Relaxed structures: Pnma YF3(010) on I-42d CuGaS2(110)

3 cells of YF3(010) on 2 of CuGaS2(110), with [101] along [1-10]; the film is strained by −1.0% and −4.4% in the plane and +2.3% along its normal. The learned potential PET-MAD placed the film on the substrate, for up to three pairs of terminations. DFT then relaxed up to 6 Å on each side of the interface, with the rest of the substrate held and the rest of the film rigid, and the same atoms of each slab alone.

The interface (24 Cu, 108 F, 24 Ga, 48 S and 36 Y atoms), relaxed in r2SCAN+rVV10:
240
Lattice="4.3727 6.0972 0 -8.5019 6.0972 0 0 0 57.6" pbc="T T F"
S -3.189 2.337 7.19
S -5.254 8.434 7.19
S -7.486 5.406 7.515
S -1.048 5.406 7.515
Cu -1.369 3.237 8.044
Ga -5.573 6.471 8.035
Ga 0.864 6.471 8.035
Cu -3.434 9.334 8.044
Cu -6.149 8.968 9.212
Cu 0.289 8.968 9.212
S 0.088 2.283 9.423
S -4.242 5.25 9.39
S 2.195 5.25 9.39
Ga -2.126 6.092 9.387
Ga 4.312 6.092 9.387
S -1.976 8.38 9.423
S -3.174 2.287 11.256
Ga -1.013 3.061 11.266
S -7.455 5.346 11.274
S -1.018 5.346 11.274
Cu -5.294 6.093 11.252
Cu 1.143 6.093 11.252
S -5.239 8.384 11.256
Ga -3.078 9.158 11.266
Cu 0 0 13.142
S 0.029 2.285 13.144
Ga -4.251 3.049 13.142
Ga 2.186 3.049 13.142
S -4.22 5.337 13.141
S 2.218 5.337 13.141
Cu -2.065 6.097 13.142
S -2.035 8.382 13.144
S -3.187 2.288 15.02
Cu -1.032 3.049 15.018
S -1.003 5.334 15.016
Ga -5.283 6.097 15.018
Ga 1.154 6.097 15.018
S -5.252 8.385 15.02
Cu -3.097 9.146 15.018
S -3.067 11.431 15.016
Ga 0 0 16.894
S 0.031 2.288 16.892
Cu -4.251 3.049 16.894
Cu 2.186 3.049 16.894
S -4.221 5.334 16.896
S 2.216 5.334 16.896
Ga -2.065 6.097 16.894
S -2.033 8.385 16.892
Ga -1.032 3.049 18.77
S -7.438 5.337 18.771
S -1.001 5.337 18.771
Cu -5.283 6.097 18.77
Cu 1.154 6.097 18.77
S -5.254 8.382 18.768
S 1.183 8.382 18.768
Ga -3.097 9.146 18.77
Cu 0 0 20.645
S 0.029 2.285 20.647
Ga -4.251 3.049 20.645
Ga 2.186 3.049 20.645
S -4.22 5.337 20.644
S 2.218 5.337 20.644
Cu -2.065 6.097 20.645
S -2.035 8.382 20.647
S -3.187 2.288 22.523
Cu -1.032 3.049 22.521
S -1.003 5.334 22.52
Ga -5.283 6.097 22.521
Ga 1.154 6.097 22.521
S -5.252 8.385 22.523
Cu -3.097 9.146 22.521
S -3.067 11.431 22.52
S 0.046 2.285 24.38
Cu 2.186 3.067 24.387
S -4.225 5.342 24.427
S 2.232 5.347 24.429
Ga -8.48 6.1 24.404
Ga -2.056 6.104 24.391
S -2.053 8.393 24.388
Cu 0.102 9.146 24.399
S -0.886 5.322 26.202
S 1.238 8.333 26.22
Ga -1.002 3.047 26.276
S -5.292 8.321 26.252
Ga -3.157 9.125 26.279
S -3.075 11.419 26.312
Cu -5.221 6.005 26.445
Cu 1.297 6.042 26.448
Ga -4.441 3.412 27.596
Cu -2.314 6.231 27.608
Cu 3.88 6.161 27.711
Ga 2.043 3.102 27.991
S -1.95 8.392 28.064
S -0.069 2.241 28.171
S -4.174 5.413 28.401
S 2.019 5.266 28.489
F -5.34 8.723 29.437
F -1.805 4.236 30.239
F 1.423 7.5 30.25
F -1.834 10.345 30.347
F -7.179 7.177 30.353
F -3.068 7.351 30.467
F 0.638 3.446 31.218
F 3.398 6.324 31.344
Y -1.476 2.479 31.442
Y 1.175 5.632 31.424
F -0.849 6.441 31.38
F -3.902 3.382 31.517
Y -3.143 5.467 31.51
Y -7.416 5.488 31.634
Y -5.747 8.429 31.55
Y -1.577 8.565 31.568
F -3.812 9.501 31.617
F -5.191 6.302 31.69
F 2.485 4.274 32.68
F -1.755 4.253 32.805
F 1.525 7.326 32.818
F -7.175 7.348 32.901
F -2.81 7.258 32.932
F -1.767 10.32 32.961
F -0.75 2.228 33.69
F -3.892 5.211 33.75
F 0.376 5.283 33.663
F -4.996 8.309 33.74
F -0.666 8.285 33.716
F -3.896 11.384 33.742
F -3.041 3.099 35.045
F 1.227 3.14 35.024
Y -5.293 4.009 35.048
Y -1.01 4.033 35.011
F -5.902 6.166 35.031
F 2.684 6.174 35.046
Y -3.629 7.054 35.04
Y 0.669 7.063 35.018
Y -5.228 10.122 35.031
Y 0.578 0.983 35.057
F -1.59 6.169 35.055
F -2.991 9.211 35.052
F -0.783 2.199 36.338
F -3.911 5.249 36.339
F 0.381 5.249 36.339
F -4.993 8.296 36.338
F -0.702 8.296 36.338
F -3.829 11.346 36.339
F -1.767 4.258 37.224
F 2.525 4.258 37.224
F -7.147 7.308 37.224
F -2.856 7.308 37.224
F 1.436 7.308 37.224
F -1.686 10.356 37.224
Y -1.53 2.432 38.529
F -3.776 3.342 38.527
F 0.515 3.342 38.527
Y -7.428 5.49 38.528
Y -3.137 5.49 38.528
Y 1.155 5.49 38.528
F -5.166 6.38 38.528
F -0.875 6.38 38.528
F 3.417 6.38 38.528
Y -5.74 8.529 38.529
Y -1.449 8.529 38.529
F -3.695 9.439 38.527
F -1.77 4.259 39.835
F 2.522 4.259 39.835
F -7.145 7.307 39.833
F -2.854 7.307 39.833
F 1.438 7.307 39.833
F -1.688 10.356 39.835
F -0.786 2.198 40.718
F -3.909 5.247 40.719
F 0.382 5.247 40.719
F -4.997 8.295 40.718
F -0.705 8.295 40.718
F -3.828 11.344 40.719
Y 0.583 0.968 42.023
F -3.069 3.115 42.024
F 1.223 3.115 42.024
Y -5.315 4.025 42.024
Y -1.024 4.025 42.024
F -5.888 6.175 42.024
F -1.597 6.175 42.024
F 2.695 6.175 42.024
Y -3.627 7.065 42.023
Y 0.665 7.065 42.023
F -2.987 9.213 42.024
Y -5.234 10.123 42.024
F -0.783 2.199 43.329
F -3.911 5.249 43.33
F 0.381 5.249 43.33
F -4.993 8.296 43.329
F -0.702 8.296 43.329
F -3.829 11.346 43.33
F -1.767 4.258 44.215
F 2.525 4.258 44.215
F -7.147 7.308 44.215
F -2.856 7.308 44.215
F 1.436 7.308 44.215
F -1.686 10.356 44.215
Y -1.538 2.436 45.529
F -3.777 3.34 45.518
F 0.514 3.34 45.518
Y -7.428 5.491 45.527
Y -3.137 5.491 45.527
Y 1.155 5.491 45.527
F -5.163 6.382 45.515
F -0.872 6.382 45.515
F 3.42 6.382 45.515
Y -5.748 8.533 45.529
Y -1.457 8.533 45.529
F -3.696 9.438 45.518
F -1.784 4.253 46.844
F 2.508 4.253 46.844
F -7.125 7.292 46.844
F -2.833 7.292 46.844
F 1.458 7.292 46.844
F -1.703 10.35 46.844
F -0.746 2.201 47.699
F -3.944 5.259 47.7
F 0.347 5.259 47.7
F -4.957 8.298 47.699
F -0.665 8.298 47.699
F -3.863 11.356 47.7
Y 0.526 0.953 49.042
Y -5.242 4.009 49.038
Y -0.95 4.009 49.038
Y -3.685 7.05 49.042
Y 0.607 7.05 49.042
Y -5.161 10.106 49.038
F -2.995 3.101 49.072
F 1.296 3.101 49.072
F -5.944 6.169 49.097
F -1.653 6.169 49.097
F 2.639 6.169 49.097
F -2.914 9.198 49.072
F -0.711 2.264 50.348
F -3.937 5.283 50.331
F 0.355 5.283 50.331
F -4.921 8.362 50.348
F -0.63 8.362 50.348
F -3.855 11.38 50.331

The strained slab of Pnma YF3(010) alone (108 F and 36 Y atoms), relaxed in r2SCAN+rVV10:
144
Lattice="4.3727 6.0972 0 -8.5019 6.0972 0 0 0 33.6" pbc="T T F"
F -1.812 4.183 6.753
F 2.479 4.182 6.753
F -7.08 7.255 6.767
F -2.787 7.255 6.767
F 1.505 7.255 6.767
F -1.731 10.279 6.753
F -3.82 3.339 8.021
F 0.471 3.339 8.021
Y -7.335 5.488 8.049
Y -3.043 5.488 8.048
Y 1.249 5.488 8.049
F -5.075 6.369 7.991
F -0.783 6.369 7.991
F 3.508 6.369 7.992
F -3.739 9.436 8.021
Y -1.577 2.432 8.053
Y -5.787 8.529 8.053
Y -1.496 8.529 8.053
F -1.777 4.236 9.389
F 2.515 4.236 9.389
F -7.077 7.276 9.389
F -2.785 7.276 9.389
F 1.506 7.276 9.389
F -1.695 10.334 9.388
F -0.733 2.184 10.236
F -3.899 5.243 10.236
F 0.392 5.243 10.236
F -4.943 8.281 10.236
F -0.652 8.282 10.236
F -3.818 11.34 10.236
Y 0.61 0.946 11.56
F -3.028 3.094 11.559
F 1.263 3.094 11.559
Y -5.267 4.001 11.557
Y -0.975 4.001 11.557
F -5.864 6.149 11.566
F -1.573 6.149 11.566
F 2.719 6.149 11.566
Y -3.6 7.043 11.56
Y 0.692 7.043 11.56
F -2.947 9.191 11.559
Y -5.186 10.098 11.557
F -0.751 2.178 12.863
F -3.879 5.227 12.863
F 0.413 5.227 12.863
F -4.961 8.275 12.863
F -0.67 8.275 12.863
F -3.797 11.325 12.863
F -1.735 4.237 13.748
F 2.557 4.237 13.748
F -7.115 7.287 13.748
F -2.824 7.287 13.748
F 1.468 7.287 13.748
F -1.654 10.334 13.748
Y -1.498 2.41 15.053
F -3.744 3.32 15.051
F 0.548 3.32 15.051
Y -7.396 5.468 15.053
Y -3.105 5.468 15.053
Y 1.187 5.468 15.053
F -5.134 6.359 15.052
F -0.843 6.359 15.052
F 3.449 6.359 15.052
Y -5.708 8.508 15.053
Y -1.417 8.508 15.053
F -3.663 9.418 15.051
F -1.738 4.237 16.359
F 2.554 4.237 16.359
F -7.113 7.285 16.357
F -2.822 7.285 16.357
F 1.47 7.285 16.357
F -1.656 10.335 16.359
F -0.754 2.177 17.242
F -3.877 5.226 17.243
F 0.414 5.226 17.243
F -4.964 8.274 17.242
F -0.673 8.274 17.242
F -3.796 11.323 17.243
Y 0.616 0.947 18.548
F -3.037 3.094 18.549
F 1.255 3.094 18.549
Y -5.283 4.004 18.548
Y -0.991 4.004 18.548
F -5.856 6.154 18.548
F -1.565 6.154 18.548
F 2.727 6.153 18.548
Y -3.595 7.044 18.548
Y 0.697 7.044 18.548
F -2.955 9.191 18.549
Y -5.202 10.101 18.548
F -0.751 2.178 19.854
F -3.879 5.227 19.854
F 0.413 5.227 19.854
F -4.961 8.275 19.854
F -0.67 8.275 19.854
F -3.797 11.325 19.854
F -1.735 4.237 20.739
F 2.557 4.237 20.739
F -7.115 7.287 20.739
F -2.824 7.287 20.739
F 1.468 7.287 20.739
F -1.654 10.334 20.739
F -3.745 3.319 22.042
F 0.546 3.319 22.042
F -5.131 6.361 22.039
F -0.84 6.361 22.039
F 3.452 6.361 22.039
F -3.664 9.416 22.042
Y -1.506 2.414 22.053
Y -7.396 5.469 22.051
Y -3.105 5.469 22.051
Y 1.187 5.469 22.051
Y -5.716 8.512 22.053
Y -1.425 8.512 22.053
F -1.752 4.231 23.369
F 2.54 4.231 23.369
F -7.093 7.27 23.368
F -2.801 7.27 23.368
F 1.49 7.27 23.368
F -1.67 10.329 23.369
F -0.714 2.18 24.223
F -3.912 5.238 24.225
F 0.379 5.238 24.225
F -4.925 8.277 24.223
F -0.633 8.277 24.223
F -3.831 11.335 24.225
Y 0.558 0.932 25.567
F -2.963 3.079 25.596
F 1.328 3.079 25.596
Y -5.21 3.988 25.562
Y -0.918 3.988 25.562
F -5.912 6.148 25.621
F -1.621 6.148 25.621
F 2.671 6.148 25.621
Y -3.653 7.029 25.567
Y 0.639 7.029 25.567
F -2.882 9.176 25.596
Y -5.128 10.085 25.562
F -0.679 2.243 26.872
F -3.904 5.261 26.855
F 0.387 5.261 26.855
F -4.889 8.34 26.872
F -0.598 8.34 26.872
F -3.823 11.359 26.855
